Relaxed crystal structures

AgZnBSe3 (P63/m), relaxed in r2SCAN+rVV10:
{"group": "P6_3/m", "cell": {"a": 6.79, "c": 6.811}, "sites": [["Ag", "2a", 0, 0, 0.25], ["Zn", "2c", "1/3", "2/3", 0.25], ["B", "2d", "2/3", "1/3", 0.25], ["Se", "6h", 0.3877, 0.0417, 0.25]]}

AgZnBSe3 (I-42d), relaxed in r2SCAN+rVV10:
{"group": "I-42d", "cell": {"a": 5.705, "c": 29.596}, "sites": [["Zn", "4a", 0, 0, 0], ["Zn", "4b", 0, 0, 0.5], ["B", "8c", 0, 0, 0.1626], ["Ag", "8c", 0, 0, 0.6691], ["Se", "8d", 0.1921, 0.25, 0.125], ["Se", "16e", 0.2119, 0.6986, 0.0453]]}

AgZnBSe3 (Pna21), relaxed in r2SCAN+rVV10:
{"group": "Pna2_1", "cell": {"a": 19.207, "b": 7.963, "c": 6.323}, "sites": [["B", "4a", 0.0176, 0.1179, -0.0147], ["Ag", "4a", 0.0256, 0.6202, 0.0014], ["B", "4a", 0.1423, 0.6741, 0.5], ["Ag", "4a", 0.1322, 0.1737, 0.4989], ["Zn", "4a", 0.1871, 0.4136, 0.0046], ["Zn", "4a", 0.1911, 0.9213, 0.0038], ["Se", "4a", 0.0142, 0.0914, 0.3214], ["Se", "4a", 0.0376, 0.6647, 0.4102], ["Se", "4a", 0.1515, 0.6684, 0.8266], ["Se", "4a", 0.1207, 0.1647, 0.9071], ["Se", "4a", 0.1877, 0.457, 0.3853], ["Se", "4a", 0.1927, 0.8827, 0.387]]}

AgZnBSe3 (I212121), relaxed in r2SCAN+rVV10:
{"group": "I2_12_12_1", "cell": {"a": 5.768, "b": 5.67, "c": 88.433}, "sites": [["B", "4c", 0, 0.25, 0.0129], ["Ag", "4c", 0.5, 0.75, 0.0133], ["B", "4c", 0, 0.75, 0.039], ["Ag", "4c", 0.5, 0.25, 0.0387], ["B", "4c", 0.5, 0.75, 0.0648], ["Ag", "4c", 0, 0.25, 0.0653], ["B", "4c", 0.5, 0.25, 0.091], ["Ag", "4c", 0, 0.75, 0.0905], ["B", "4c", 0, 0.25, 0.1172], ["Ag", "4c", 0.5, 0.75, 0.1161], ["B", "4c", 0, 0.75, 0.1431], ["Ag", "4c", 0.5, 0.25, 0.1424], ["Zn", "4c", 0, 0.25, 0.1706], ["Zn", "4c", 0.5, 0.75, 0.1726], ["Zn", "4c", 0, 0.75, 0.2022], ["Zn", "4c", 0.5, 0.25, 0.2038], ["Zn", "4c", 0, 0.25, 0.2343], ["Zn", "4c", 0.5, 0.75, 0.2344], ["Se", "4b", 0.25, 0.4225, 0], ["Se", "8d", 0.1702, 0, 0.026], ["Se", "8d", 0.2498, 0.5775, 0.0519], ["Se", "8d", 0.6694, 0.5002, 0.0779], ["Se", "8d", 0.7527, 0.0801, 0.1038], ["Se", "8d", 0.1778, -0.008, 0.1296], ["Se", "8d", 0.224, 0.5472, 0.1562], ["Se", "8d", 0.2536, 0.013, 0.1873], ["Se", "8d", 0.247, 0.5044, 0.2187], ["Se", "4a", 0.2506, 0, 0.25]]}

AgBSe2 (Pna21), relaxed in r2SCAN+rVV10:
{"group": "Pna2_1", "cell": {"a": 6.177, "b": 7.99, "c": 6.187}, "sites": [["B", "4a", 0.0524, 0.1247, 0.99], ["Ag", "4a", 0.0771, 0.6179, -0.0054], ["Se", "4a", 0.0319, 0.0914, 0.3288], ["Se", "4a", 0.1208, 0.6632, 0.4071]]}

AgZnBSe3 (C2221), relaxed in r2SCAN+rVV10:
{"group": "C222_1", "cell": {"a": 14.781, "b": 5.968, "c": 5.451}, "sites": [["B", "4a", 0.0768, 0, 0], ["Ag", "4a", 0.4181, 0, 0], ["Zn", "4a", 0.7567, 0, 0], ["Se", "4b", 0, 0.1833, 0.25], ["Se", "8c", 0.1593, 0.2171, 0.805]]}

AgZnBSe3 (I-4), relaxed in r2SCAN+rVV10:
{"group": "I-4", "cell": {"a": 5.723, "c": 88.218}, "sites": [["B", "2a", 0, 0, 0], ["Ag", "2b", 0, 0, 0.5], ["B", "4f", 0, 0.5, 0.0261], ["Ag", "4f", 0, 0.5, 0.5259], ["B", "4e", 0, 0, 0.5524], ["Ag", "4e", 0, 0, 0.0509], ["B", "4f", 0, 0.5, 0.578], ["Ag", "4f", 0, 0.5, 0.0784], ["Zn", "4e", 0, 0, 0.1078], ["Zn", "4e", 0, 0, 0.6056], ["B", "4f", 0, 0.5, 0.1354], ["Ag", "4f", 0, 0.5, 0.6353], ["Zn", "4e", 0, 0, 0.1642], ["Zn", "4e", 0, 0, 0.6639], ["B", "4f", 0, 0.5, 0.6927], ["Ag", "4f", 0, 0.5, 0.1927], ["Zn", "4e", 0, 0, 0.2214], ["Zn", "4e", 0, 0, 0.7213], ["B", "2c", 0, 0.5, 0.25], ["Ag", "2d", 0, 0.5, 0.75], ["Se", "8g", 0.1705, 0.25, 0.013], ["Se", "8g", 0.2528, 0.6692, 0.039], ["Se", "8g", 0.6803, 0.7565, 0.0647], ["Se", "8g", 0.7196, 0.1969, 0.0916], ["Se", "8g", 0.2136, 0.2956, 0.1218], ["Se", "8g", 0.2078, 0.7106, 0.1489], ["Se", "8g", 0.7086, 0.7903, 0.1792], ["Se", "8g", 0.7094, 0.209, 0.2062], ["Se", "8g", 0.2093, 0.2909, 0.2365]]}

AgZnBSe3 (Pc), relaxed in r2SCAN+rVV10:
{"group": "Pn", "cell": {"a": 7.973, "b": 19.173, "c": 6.323, "beta": 90.07}, "sites": [["B", "2a", 0.878, 0.0605, 0.487], ["Ag", "2a", 0.3843, 0.0669, 0.5106], ["Se", "2a", 0.9127, 0.0586, 0.823], ["Se", "2a", 0.3401, 0.0455, 0.9098], ["B", "2a", 0.1172, 0.097, 0.9827], ["Ag", "2a", 0.6304, 0.1067, -0.0098], ["Se", "2a", 0.0927, 0.0837, 0.3179], ["Se", "2a", 0.6721, 0.1189, 0.401], ["B", "2a", 0.6825, 0.2227, 0.4939], ["Ag", "2a", 0.1852, 0.2029, 0.4883], ["Se", "2a", 0.6706, 0.2321, 0.8203], ["Se", "2a", 0.1627, 0.1999, 0.9027], ["Zn", "2a", 0.414, 0.2664, -0.002], ["Zn", "2a", 0.9217, 0.2706, 0.0017], ["Se", "2a", 0.4632, 0.2674, 0.3792], ["Se", "2a", 0.8943, 0.2708, 0.3854], ["Zn", "2a", 0.9188, 0.3918, 0.5006], ["Zn", "2a", 0.4268, 0.389, 0.4984], ["Se", "2a", 0.9538, 0.3909, 0.8832], ["Se", "2a", 0.381, 0.3877, 0.8804], ["B", "2a", 0.1693, 0.4368, -0.0048], ["Ag", "2a", 0.664, 0.4474, -0.0056], ["Se", "2a", 0.1734, 0.4281, 0.3216], ["Se", "2a", 0.6715, 0.4593, 0.4037]]}

AgZnBSe3 (P21), relaxed in r2SCAN+rVV10:
{"group": "P2_1", "cell": {"a": 28.812, "b": 6.333, "c": 7.962, "beta": 92.5}, "sites": [["B", "2a", 0.0123, 0.987, 0.3792], ["Ag", "2a", 0.0139, 0.0063, 0.8674], ["Se", "2a", 0.0101, 0.3242, 0.4157], ["Se", "2a", 0.0233, 0.4089, 0.8431], ["B", "2a", 0.0938, 0.4837, 0.8907], ["Ag", "2a", 0.094, 0.5063, 0.3969], ["Se", "2a", 0.0943, 0.8181, 0.9283], ["Se", "2a", 0.0828, 0.9093, 0.3576], ["B", "2a", 0.1176, 0.9802, 0.1394], ["Ag", "2a", 0.1249, 0.9931, 0.6511], ["Se", "2a", 0.1091, 0.3148, 0.1095], ["Se", "2a", 0.1323, 0.4025, 0.6894], ["B", "2a", 0.2017, 0.4933, 0.7131], ["Ag", "2a", 0.188, 0.4881, 0.215], ["Se", "2a", 0.2081, 0.8193, 0.7044], ["Se", "2a", 0.1863, 0.9015, 0.1959], ["Zn", "2a", 0.231, 0.9989, 0.4524], ["Zn", "2a", 0.2331, 0.0005, 0.9606], ["Se", "2a", 0.2315, 0.3795, 0.4989], ["Se", "2a", 0.2334, 0.384, 0.9309], ["Zn", "2a", 0.314, 0.4996, 0.9677], ["Zn", "2a", 0.3125, 0.4987, 0.4753], ["Se", "2a", 0.3133, 0.8821, 0.0045], ["Se", "2a", 0.3116, 0.8805, 0.4317], ["B", "2a", 0.3441, 0.9946, 0.2247], ["Ag", "2a", 0.3513, 0.9944, 0.7216], ["Se", "2a", 0.3385, 0.3209, 0.2264], ["Se", "2a", 0.3593, 0.4032, 0.7276], ["B", "2a", 0.4286, 0.4947, 0.7382], ["Ag", "2a", 0.4215, 0.4942, 0.2371], ["Se", "2a", 0.4343, 0.8209, 0.7399], ["Se", "2a", 0.4132, 0.903, 0.2371], ["Zn", "2a", 0.4591, -0.0002, 0.4897], ["Zn", "2a", 0.4591, 0.9991, -0.0017], ["Se", "2a", 0.4604, 0.3816, 0.5297], ["Se", "2a", 0.4603, 0.381, 0.9572]]}

AgZnBSe3 (Cc), relaxed in r2SCAN+rVV10:
{"group": "Cc", "cell": {"a": 11.526, "b": 6.799, "c": 6.197, "beta": 90.44}, "sites": [["B", "4a", 0, 0.143, 0.5], ["Zn", "4a", 0.1587, 0.3476, 0.0232], ["Ag", "4a", 0.8444, 0.3542, 0.0022], ["Se", "4a", 0.0121, 0.1307, 0.8507], ["Se", "4a", 0.1407, 0.3097, 0.4101], ["Se", "4a", 0.8487, 0.2736, 0.4173]]}

AgZn2BSe4 (I-42m), relaxed in r2SCAN+rVV10:
{"group": "I-42m", "cell": {"a": 5.705, "c": 10.158}, "sites": [["B", "2a", 0, 0, 0], ["Ag", "2b", 0, 0, 0.5], ["Zn", "4d", 0, 0.5, 0.25], ["Se", "8i", 0.2093, 0.2093, 0.1179]]}

AgZnBSe3 (Cc), relaxed in r2SCAN+rVV10:
{"group": "Cc", "cell": {"a": 16.634, "b": 9.505, "c": 6.389, "beta": 111.83}, "sites": [["Ag", "4a", 0, 0.0365, 0], ["Ag", "4a", 0.0862, 0.3014, 0.0068], ["Zn", "4a", 0.2014, 0.1192, 0.61], ["Zn", "4a", 0.4398, 0.1562, 0.868], ["B", "4a", 0.2626, 0.4689, 0.5147], ["B", "4a", 0.3275, 0.2135, 0.221], ["Se", "4a", 0.0559, 0.1904, 0.3639], ["Se", "4a", 0.1841, 0.476, 0.6958], ["Se", "4a", 0.2131, 0.1276, 1.0024], ["Se", "4a", 0.3132, 0.2561, 0.5326], ["Se", "4a", 0.3649, 0.3969, 0.119], ["Se", "4a", 0.4348, 0.0937, 0.2386]]}
